Relaxed structures from a DFT study of an adlayer of CO on Si-terminated Mo5Si3(110)

They can include metastable forms and reference structures, such as a clean host or a free molecule. Learned potentials proposed many of the starting structures, and made any amorphous part.

A slab (C15Mo30O15Si24), relaxed in rev-vdW-DF2 with the first 21 atoms held:
84
Lattice="10.0396 0 0 -0.743 10.012 0 0 0 22.5" pbc="T T F"
Si 9.141 0.834 6
Si 7.344 2.503 6
Si 5.547 4.172 6
Si 3.75 5.84 6
Si 1.953 7.509 6
Si 0.156 9.178 6
Mo 6.842 0.161 7.01
Mo 1.4 1.508 7.01
Mo 3.248 3.498 7.01
Mo 7.846 4.845 7.01
Mo -0.346 6.835 7.01
Mo 4.251 8.183 7.01
Si 4.121 0.834 7.129
Si 0.527 4.172 7.129
Si 6.973 7.509 7.129
Mo 8.93 2.409 8.058
Mo 5.758 2.597 8.058
Mo 5.335 5.746 8.058
Mo 2.164 5.935 8.058
Mo 1.741 9.083 8.058
Mo 8.61 9.272 8.058
Si 0.775 0.837 9.434
Si 7.46 0.833 9.377
Mo 3.198 1.67 9.395
Si 3.866 4.17 9.377
Si 7.221 4.174 9.434
Mo 9.643 5.007 9.395
Si 0.272 7.507 9.377
Si 3.627 7.512 9.434
Mo 6.049 8.345 9.395
Mo 4.994 0.014 9.47
Mo 1.399 3.351 9.469
Mo 7.845 6.688 9.47
Mo 8.899 2.357 10.761
Mo 5.795 2.594 10.764
Mo 5.305 5.694 10.761
Mo 2.201 5.931 10.764
Mo 1.71 9.031 10.761
Mo 8.646 9.268 10.764
Si 4.031 0.918 11.684
Si 0.438 4.255 11.684
Si 6.883 7.592 11.684
Mo 6.937 0.116 11.896
Mo 3.342 3.454 11.897
Mo -0.253 6.791 11.897
Mo 1.333 1.54 12.083
Mo 7.779 4.877 12.082
Mo 4.184 8.215 12.083
Si 7.351 2.407 12.833
Si 3.758 5.745 12.833
Si 0.162 9.082 12.833
Si 9.137 0.73 12.884
Si 5.543 4.068 12.884
Si 1.948 7.405 12.884
C 0.873 3.184 13.324
C 7.319 6.522 13.323
C 3.725 9.86 13.324
C 3.36 3.199 13.863
C -0.234 6.535 13.863
C 6.211 9.872 13.863
C 1.641 1.141 14.011
C 8.086 4.479 14.011
C 4.491 7.816 14.012
O 4.273 0.301 14.409
C 6.126 2.691 14.361
O 0.677 3.638 14.409
C 2.532 6.029 14.361
O 7.122 6.975 14.408
C 8.978 9.365 14.361
C 8.678 1.788 14.463
C 5.083 5.127 14.461
C 1.489 8.463 14.462
O 3.338 3.111 15.02
O -0.256 6.447 15.02
O 6.19 9.784 15.02
O 1.661 1.123 15.169
O 8.105 4.46 15.169
O 4.511 7.799 15.169
O 5.953 2.44 15.484
O 2.359 5.777 15.484
O 8.804 9.113 15.484
O 8.756 1.881 15.617
O 5.161 5.221 15.616
O 1.569 8.557 15.617

A slab (C15Mo30O15Si24), relaxed in rev-vdW-DF2 with the first 21 atoms held:
84
Lattice="10.0396 0 0 -0.743 10.012 0 0 0 22.5" pbc="T T F"
Si 9.141 0.834 6
Si 7.344 2.503 6
Si 5.547 4.172 6
Si 3.75 5.84 6
Si 1.953 7.509 6
Si 0.156 9.178 6
Mo 6.842 0.161 7.01
Mo 1.4 1.508 7.01
Mo 3.248 3.498 7.01
Mo 7.846 4.845 7.01
Mo -0.346 6.835 7.01
Mo 4.251 8.183 7.01
Si 4.121 0.834 7.129
Si 0.527 4.172 7.129
Si 6.973 7.509 7.129
Mo 8.93 2.409 8.058
Mo 5.758 2.597 8.058
Mo 5.335 5.746 8.058
Mo 2.164 5.935 8.058
Mo 1.741 9.083 8.058
Mo 8.61 9.272 8.058
Si 0.79 0.82 9.387
Si 7.483 0.832 9.385
Mo 1.408 3.339 9.438
Si 3.86 4.168 9.378
Si 7.196 4.169 9.38
Mo 7.879 6.658 9.373
Si 0.287 7.523 9.382
Si 3.624 7.529 9.444
Mo 5.013 0.004 9.466
Mo 3.235 1.66 9.463
Mo -0.36 4.997 9.452
Mo 6.087 8.322 9.456
Mo 5.282 5.709 10.737
Mo 8.616 9.304 10.743
Mo 8.91 2.435 10.767
Mo 5.742 2.605 10.77
Mo 2.175 5.96 10.769
Mo 1.753 9.069 10.778
Si 7.083 7.445 11.65
Si 0.528 4.177 11.844
Mo 6.832 0.29 11.905
Si 4.106 0.82 11.851
Mo 1.317 1.494 11.902
Mo 3.235 3.52 11.892
Mo 7.795 4.826 11.877
Mo -0.356 6.875 11.877
Mo 4.375 8.085 12.113
Si 9.101 0.845 12.828
Si 7.337 2.553 12.845
Si 5.508 4.174 12.816
Si 1.908 7.515 12.831
Si 0.123 9.187 12.815
Si 3.671 5.79 12.865
C 6.061 7.765 13.333
C 4.018 0.879 13.731
C 0.437 4.218 13.731
C 6.694 0.235 13.88
C 1.336 1.551 13.888
C 3.124 3.457 13.871
C 7.766 4.974 13.866
C 9.515 6.841 13.862
C 4.009 8.306 14.052
C 8.793 9.619 14.33
C 8.554 2.097 14.37
C 6.04 2.982 14.354
C 4.9 5.391 14.385
C 2.376 6.272 14.369
O 6.58 7.603 14.392
C 1.277 8.743 14.363
O 3.991 0.916 14.88
O 0.396 4.215 14.88
O 6.653 0.198 15.041
O 3.102 3.465 15.034
O 7.74 4.978 15.027
O 9.478 6.847 15.021
O 1.318 1.555 15.051
O 4.01 8.332 15.211
O 8.663 2.212 15.525
O 5.89 2.843 15.502
O 5.04 5.531 15.532
O 2.222 6.161 15.519
O 1.36 8.859 15.522
O 8.616 9.426 15.462

A slab (C15Mo30O15Si24), relaxed in rev-vdW-DF2 with the first 21 atoms held:
84
Lattice="10.0396 0 0 -0.743 10.012 0 0 0 22.5" pbc="T T F"
Si 9.141 0.834 6
Si 7.344 2.503 6
Si 5.547 4.172 6
Si 3.75 5.84 6
Si 1.953 7.509 6
Si 0.156 9.178 6
Mo 6.842 0.161 7.01
Mo 1.4 1.508 7.01
Mo 3.248 3.498 7.01
Mo 7.846 4.845 7.01
Mo -0.346 6.835 7.01
Mo 4.251 8.183 7.01
Si 4.121 0.834 7.129
Si 0.527 4.172 7.129
Si 6.973 7.509 7.129
Mo 8.93 2.409 8.058
Mo 5.758 2.597 8.058
Mo 5.335 5.746 8.058
Mo 2.164 5.935 8.058
Mo 1.741 9.083 8.058
Mo 8.61 9.272 8.058
Si 3.852 4.153 9.347
Si 7.245 4.189 9.346
Si 0.793 0.826 9.428
Si 7.469 0.788 9.419
Mo 3.215 1.649 9.42
Mo 1.406 3.328 9.422
Mo -0.347 5.013 9.423
Mo 7.883 6.691 9.419
Si 0.264 7.515 9.428
Si 3.63 7.553 9.418
Mo 5.013 0.015 9.475
Mo 6.087 8.327 9.477
Mo 8.87 2.357 10.736
Mo 5.798 2.67 10.685
Mo 5.302 5.671 10.687
Mo 2.231 5.982 10.735
Mo 1.699 9.021 10.809
Mo 8.659 9.329 10.813
Si 4.08 0.87 11.687
Si 0.532 4.169 11.67
Si 7.027 7.469 11.688
Mo 3.302 3.535 11.882
Mo 7.803 4.805 11.879
Mo 6.722 0.299 12.123
Mo 1.425 1.574 12.076
Mo -0.358 6.765 12.081
Mo 4.38 8.049 12.117
Si 9.096 0.806 12.805
Si 7.438 2.585 12.827
Si 5.553 4.169 12.79
Si 3.669 5.76 12.825
Si 2.012 7.538 12.801
Si 0.161 9.175 12.906
C 5.636 7.228 13.448
C 5.494 1.12 13.471
C 0.615 2.572 13.605
C 0.469 5.755 13.594
C 2.311 0.98 13.764
C 3.1 3.446 13.835
C 8.019 4.89 13.83
C 8.818 7.347 13.784
C 6.442 9.666 13.949
C 3.94 8.682 13.951
C 9.864 0.082 14.425
C 1.263 8.248 14.427
O 5.081 1.495 14.508
O 6.044 6.851 14.488
O 0.798 5.375 14.647
C 7.808 2.295 14.659
O 0.295 2.95 14.661
C 5.561 4.172 14.671
C 3.328 6.04 14.662
O 2.656 0.785 14.854
O 8.483 7.536 14.877
O 2.98 3.449 14.996
O 8.148 4.878 14.99
O 3.848 8.887 15.087
O 6.545 9.455 15.083
O 10.021 0.226 15.581
O 1.108 8.109 15.583
O 7.777 2.081 15.787
O 5.568 4.177 15.818
O 3.358 6.248 15.79

A slab (C16Mo30O16Si24), relaxed in rev-vdW-DF2 with the first 21 atoms held:
86
Lattice="10.0396 0 0 -0.743 10.012 0 0 0 22.5" pbc="T T F"
Si 9.141 0.834 6
Si 7.344 2.503 6
Si 5.547 4.172 6
Si 3.75 5.84 6
Si 1.953 7.509 6
Si 0.156 9.178 6
Mo 6.842 0.161 7.01
Mo 1.4 1.508 7.01
Mo 3.248 3.498 7.01
Mo 7.846 4.845 7.01
Mo -0.346 6.835 7.01
Mo 4.251 8.183 7.01
Si 4.121 0.834 7.129
Si 0.527 4.172 7.129
Si 6.973 7.509 7.129
Mo 8.93 2.409 8.058
Mo 5.758 2.597 8.058
Mo 5.335 5.746 8.058
Mo 2.164 5.935 8.058
Mo 1.741 9.083 8.058
Mo 8.61 9.272 8.058
Si 0.771 0.836 9.379
Si 7.456 0.831 9.423
Mo 1.416 3.336 9.446
Si 3.863 4.135 9.357
Si 7.248 4.18 9.423
Mo 7.897 6.683 9.431
Si 0.293 7.536 9.401
Si 3.657 7.537 9.376
Mo 5.028 0.012 9.457
Mo 3.219 1.634 9.459
Mo -0.346 4.996 9.485
Mo 6.12 8.346 9.464
Mo 5.281 5.723 10.648
Mo 2.242 5.94 10.689
Mo 8.832 2.393 10.773
Mo 5.765 2.631 10.78
Mo 1.76 9.087 10.803
Mo 8.628 9.357 10.755
Si 7.02 7.446 11.699
Si 4.136 0.776 11.847
Mo 3.304 3.443 11.848
Si 0.566 4.099 11.769
Mo 1.301 1.58 11.891
Mo -0.29 6.985 11.936
Mo 4.196 8.085 11.979
Mo 6.84 0.137 12.051
Mo 7.8 4.903 12.085
C 1.198 5.672 12.577
Si 3.69 5.766 12.72
Si 5.455 4.188 12.781
Si 9.121 0.897 12.892
Si 7.265 2.52 12.887
Si 1.998 7.674 12.936
Si 0.181 9.3 12.879
C 6.725 8.623 13.318
C 9.066 4.471 13.584
C 3.777 0.966 13.692
O 2.062 5.994 13.709
C 1.257 1.955 13.839
C 3.215 3.662 13.841
C 7.02 5.573 13.803
C 6.316 0.402 13.943
C 9.454 7.008 13.913
C 4.257 7.888 13.961
C 5.98 3.232 14.388
O 7.026 8.308 14.425
C 8.393 1.977 14.461
C 1.466 8.693 14.461
C 9.093 9.767 14.467
O 9.57 4.299 14.622
O 3.689 1.056 14.839
O 6.748 5.872 14.892
O 1.198 2.105 14.988
O 3.199 3.784 15
O 6.167 0.382 15.091
O 9.39 6.948 15.066
O 4.285 7.779 15.122
O 8.37 1.988 15.628
O 5.915 3.185 15.555
O 1.537 8.837 15.62
O 9.085 9.758 15.631
C 1.591 5.659 16.985
O 1.243 4.797 17.634
C 5.097 5.863 17.659
O 5.949 6.511 18.032
